Relaxed structures: Fm-3m YH2(110) on R3m GeTe(11-20)

4 cells of YH2(110) on 3 of GeTe(11-20), with [1-10] along [1-102]; the film is strained by +3.5% and −1.5% in the plane and +0.0% along its normal. The learned potential PET-MAD placed the film on the substrate, for up to three pairs of terminations. DFT then relaxed up to 6 Å on each side of the interface, with the rest of the substrate held and the rest of the film rigid, and the same atoms of each slab alone.

The interface (33 Ge, 56 H, 33 Te and 28 Y atoms), relaxed in r2SCAN+rVV10:
150
Lattice="4.6005 6.0019 0 -8.358 6.0019 0 0 0 48" pbc="T T F"
Te -0.215 2.761 6.731
Te -4.253 8.762 6.731
Te 0.066 8.762 6.731
Ge -4.338 6.07 7
Ge -0.019 6.07 7
Ge 4.301 6.07 7
Ge -2.24 2.937 8.611
Ge 2.08 2.937 8.611
Ge -1.959 8.939 8.611
Te -6.555 5.783 8.804
Te -2.236 5.783 8.804
Te 2.084 5.783 8.804
Te -0.178 2.795 10.997
Te -4.216 8.796 10.997
Te 0.103 8.796 10.997
Ge -0.087 0.078 11.076
Ge -4.125 6.08 11.076
Ge 0.194 6.08 11.076
Ge -2.038 2.988 13.061
Ge 2.281 2.988 13.061
Te -6.506 5.795 13.061
Te -2.186 5.795 13.061
Te 2.133 5.795 13.061
Ge -1.757 8.99 13.061
Te -0.167 2.794 15.149
Ge -4.057 5.989 15.149
Ge 0.262 5.989 15.149
Ge 4.582 5.989 15.149
Te -4.206 8.796 15.149
Te 0.114 8.796 15.149
Ge -2.038 2.988 17.238
Ge 2.281 2.988 17.238
Te -6.506 5.795 17.238
Te -2.186 5.795 17.238
Te 2.133 5.795 17.238
Ge -1.757 8.99 17.238
Te -0.167 2.794 19.326
Ge -4.057 5.989 19.326
Ge 0.262 5.989 19.326
Ge 4.582 5.989 19.326
Te -4.206 8.796 19.326
Te 0.114 8.796 19.326
Ge -2.038 2.988 21.414
Ge 2.281 2.988 21.414
Te -6.506 5.795 21.414
Te -2.186 5.795 21.414
Te 2.133 5.795 21.414
Ge -1.757 8.99 21.414
Te -0.177 2.781 23.48
Ge 0.281 5.923 23.498
Te -4.241 8.793 23.527
Te 0.172 8.778 23.546
Ge -8.29 6.006 23.583
Ge -4.19 5.968 23.585
Ge -2.256 2.977 25.467
Ge 2.222 2.952 25.535
Te 2.235 5.772 25.468
Te -2.258 5.762 25.647
Ge -1.831 9.057 25.568
Te -6.472 5.809 25.769
Te 0.149 8.754 27.494
Ge 0.577 5.997 27.609
Te -4.306 8.683 27.606
Ge -4.048 5.956 27.688
Te -0.467 2.419 28.664
Ge 2.51 6.258 29.213
Y -2.25 4.572 30.024
H -6.372 5.213 30.023
Y -6.222 7.523 30.075
Y -3.959 10.411 30.142
H 2.291 3.698 30.271
H -4.371 3.836 30.319
H -0.177 5.387 30.33
H -2.034 6.792 30.289
Y 0.061 7.586 30.262
H -4.261 8.314 30.51
H -2.764 2.693 30.965
H -7.88 6.328 31.105
Y -1.221 1.527 31.823
H 1.029 2.332 31.906
H -1.064 3.829 31.944
Y 1.099 4.579 31.895
Y -5.416 4.571 32.022
H 3.265 5.203 32.01
H -3.22 5.267 31.953
H -5.3 6.789 31.962
H -2.946 9.791 32.025
H 1.174 6.792 32.06
Y -3.093 7.503 32.079
H -0.948 8.319 32.07
H -0.177 0.813 33.767
H -2.261 2.269 33.762
H -4.307 3.78 33.808
H 2.132 3.81 33.789
Y -2.134 4.545 33.831
H -6.509 5.316 33.833
H 0.03 5.271 33.799
Y -6.344 7.566 33.85
H -4.201 8.305 33.844
H -1.999 6.769 33.873
Y 0.134 7.527 33.88
Y -4.062 10.534 33.866
Y -1.224 1.54 35.67
H 0.955 2.29 35.671
H -1.102 3.793 35.669
Y -5.403 4.542 35.67
Y 1.076 4.542 35.67
H -3.224 5.291 35.671
H 3.255 5.291 35.671
H -5.281 6.794 35.669
H 1.199 6.794 35.669
Y -3.103 7.543 35.67
H -0.924 8.292 35.671
H -2.98 9.795 35.669
H -0.173 0.805 37.501
H -2.277 2.281 37.502
H -4.352 3.806 37.501
H 2.127 3.806 37.501
Y -2.163 4.542 37.489
H -6.456 5.282 37.502
H 0.023 5.282 37.502
H -2.052 6.807 37.501
Y -6.342 7.543 37.489
Y 0.137 7.543 37.489
H -4.156 8.283 37.502
Y -4.042 10.544 37.489
H 0.932 2.295 39.329
H -1.083 3.789 39.326
H -3.247 5.296 39.329
H 3.232 5.296 39.329
H -5.262 6.79 39.326
H 1.217 6.79 39.326
H -0.947 8.297 39.329
H -2.962 9.791 39.326
Y -1.225 1.543 39.388
Y -5.404 4.544 39.388
Y 1.075 4.544 39.388
Y -3.104 7.545 39.388
Y -2.161 4.543 40.982
Y -6.34 7.544 40.982
Y 0.14 7.544 40.982
Y -4.039 10.545 40.982
H -0.094 0.773 41.278
H -2.354 2.326 41.271
H -4.273 3.774 41.278
H 2.206 3.774 41.278
H -6.533 5.327 41.271
H -0.053 5.327 41.271
H -1.973 6.775 41.278
H -4.232 8.328 41.271

The strained slab of Fm-3m YH2(110) alone (56 H and 28 Y atoms), relaxed in r2SCAN+rVV10:
84
Lattice="4.6005 6.0019 0 -8.358 6.0019 0 0 0 25.6" pbc="T T F"
H -0.128 0.778 7.228
H -2.353 2.308 7.229
H -4.307 3.779 7.228
H 2.173 3.779 7.228
H -6.532 5.309 7.229
H -0.053 5.309 7.229
H -2.006 6.78 7.228
H -4.232 8.31 7.229
Y -2.18 4.544 7.476
Y -6.359 7.544 7.476
Y 0.121 7.545 7.476
Y -4.058 10.546 7.476
Y -1.24 1.542 9.095
H 0.906 2.308 9.13
H -1.087 3.777 9.13
Y -5.419 4.543 9.095
Y 1.06 4.543 9.095
H -3.273 5.309 9.13
H 3.206 5.309 9.13
H -5.266 6.779 9.13
H 1.214 6.778 9.13
Y -3.119 7.544 9.095
H -0.973 8.31 9.13
H -2.965 9.779 9.13
H -0.182 0.805 10.974
H -2.299 2.277 10.974
H -4.361 3.806 10.974
H 2.118 3.806 10.974
Y -2.18 4.542 10.963
H -6.478 5.278 10.974
H 0.001 5.278 10.974
H -2.061 6.807 10.974
Y -6.359 7.542 10.963
Y 0.12 7.543 10.963
H -4.178 8.279 10.974
Y -4.059 10.543 10.963
Y -1.24 1.539 12.8
H 0.939 2.289 12.802
H -1.118 3.792 12.8
Y -5.42 4.54 12.8
Y 1.06 4.54 12.8
H -3.24 5.29 12.802
H 3.239 5.29 12.802
H -5.297 6.793 12.8
H 1.182 6.793 12.8
Y -3.119 7.541 12.8
H -0.94 8.291 12.802
H -2.997 9.794 12.8
H -0.189 0.804 14.632
H -2.293 2.28 14.632
H -4.368 3.805 14.632
H 2.111 3.805 14.632
Y -2.179 4.541 14.62
H -6.472 5.281 14.632
H 0.007 5.281 14.632
H -2.068 6.806 14.632
Y -6.358 7.542 14.62
Y 0.121 7.542 14.62
H -4.172 8.282 14.632
Y -4.058 10.543 14.62
Y -1.242 1.542 16.518
H 0.915 2.294 16.46
H -1.099 3.788 16.457
Y -5.421 4.543 16.518
Y 1.059 4.543 16.518
H -3.264 5.295 16.46
H 3.215 5.295 16.46
H -5.278 6.789 16.457
H 1.201 6.789 16.457
Y -3.12 7.544 16.518
H -0.964 8.296 16.46
H -2.978 9.79 16.457
Y -2.177 4.542 18.113
Y -6.356 7.543 18.113
Y 0.123 7.543 18.113
Y -4.056 10.544 18.113
H -0.11 0.772 18.409
H -2.37 2.325 18.402
H -4.289 3.773 18.409
H 2.19 3.773 18.409
H -6.549 5.325 18.402
H -0.07 5.325 18.402
H -1.989 6.774 18.409
H -4.249 8.326 18.402
